Relaxed surfaces of ZrSeRu (F-43m)

Miller indices refer to the conventional cell with roughly a = 6.0 Å. A slab's termination, or an adsorbate's site, needn't be the most stable one. Unless it was free, the lattice is the bulk crystal's, which may come from another functional.

A (110) slab (7 Ru, 7 Se and 7 Zr atoms), relaxed in r2SCAN:
21
Lattice="4.2985 0 0 0 6.079 0 0 0 27.8956" pbc="T T F"
Se 0 3.131 7.424
Zr 0 6.031 7.578
Ru 2.149 1.417 7.661
Zr 2.149 3.004 9.596
Ru 0 4.602 9.676
Se 2.149 6.043 9.663
Zr 0 0.028 11.803
Ru 2.149 1.539 11.795
Se 0 3.051 11.805
Se 2.149 0.015 13.948
Zr 2.149 3.061 13.948
Ru 0 4.578 13.948
Zr 0 0.028 16.093
Ru 2.149 1.539 16.1
Se 0 3.051 16.09
Ru 0 4.602 18.22
Se 2.149 6.043 18.233
Zr 2.149 3.004 18.3
Ru 2.149 1.417 20.234
Zr 0 6.031 20.317
Se 0 3.131 20.472

A (111) slab (4 Ru, 4 Se and 4 Zr atoms), relaxed in r2SCAN with the first 6 atoms held:
12
Lattice="4.2985 0 0 -2.1493 3.7226 0 0 0 27.2841" pbc="T T F"
Se 2.149 1.241 11.01
Ru 0 0 11.887
Zr 0 2.482 12.765
Se 0 0 14.519
Ru 0 2.482 15.397
Zr 2.149 1.241 16.274
Se 0 2.482 7.745
Ru 2.149 1.241 8.426
Zr 0 0 9.255
Se 0 2.482 18.045
Ru 2.149 1.241 18.893
Zr 0 0 19.772

A (331) slab (10 Ru, 10 Se and 10 Zr atoms), relaxed in r2SCAN with the first 12 atoms held:
30
Lattice="4.2985 0 0 2.1493 9.3684 0 0 0 28.2489" pbc="T T F"
Se 4.299 3.945 11.684
Ru 2.149 2.465 12.033
Zr 4.299 0.986 12.381
Se 2.149 7.396 13.079
Ru 4.299 5.917 13.427
Zr 2.149 4.438 13.776
Se 2.149 1.479 14.473
Ru 0 0 14.822
Zr 4.299 7.889 15.17
Se 4.299 4.931 15.868
Ru 2.149 3.452 16.216
Zr 4.299 1.972 16.565
Se 4.299 2.658 7.662
Ru 2.149 1.37 8.035
Zr 2.149 9.209 8.277
Se 2.149 6.413 8.889
Ru 4.299 4.857 9.259
Zr 2.149 3.431 9.585
Se 2.149 0.437 10.335
Ru 2.149 8.394 10.654
Zr 4.299 6.835 10.94
Se 2.149 8.342 17.262
Ru 4.299 6.951 17.61
Zr 2.149 5.398 18.007
Se 2.149 2.368 18.647
Ru 4.299 0.926 18.981
Zr 4.299 8.774 19.426
Se 4.299 5.986 20.117
Ru 2.149 4.261 20.227
Zr 4.299 2.891 20.636

A (100) slab (10 Ru, 10 Se and 10 Zr atoms), relaxed in r2SCAN:
30
Lattice="6.079 0 0 0 6.079 0 0 0 30.1976" pbc="T T F"
Ru 1.52 4.559 7.871
Se 3.145 0.106 8.947
Se 5.973 2.934 8.947
Zr 3.006 3.073 9.056
Zr 0.033 6.046 9.056
Ru 1.52 1.52 10.564
Ru 4.559 4.559 10.564
Zr 3.041 0.001 12.04
Zr 6.078 3.038 12.04
Se 6.072 0.008 12.074
Se 3.047 3.032 12.074
Ru 4.559 1.52 13.579
Ru 1.52 4.559 13.572
Zr 0.003 0 15.099
Se 3.04 0 15.099
Zr 3.036 3.04 15.099
Se 6.078 3.04 15.099
Ru 1.52 1.52 16.626
Ru 4.559 4.559 16.618
Se 3.047 3.047 18.123
Se 6.072 6.072 18.123
Zr 6.078 3.041 18.158
Zr 3.041 6.078 18.158
Ru 4.559 1.52 19.633
Ru 1.52 4.559 19.634
Zr 0.033 0.033 21.142
Zr 3.006 3.006 21.142
Se 5.973 3.146 21.25
Se 3.145 5.973 21.25
Ru 1.52 1.52 22.327
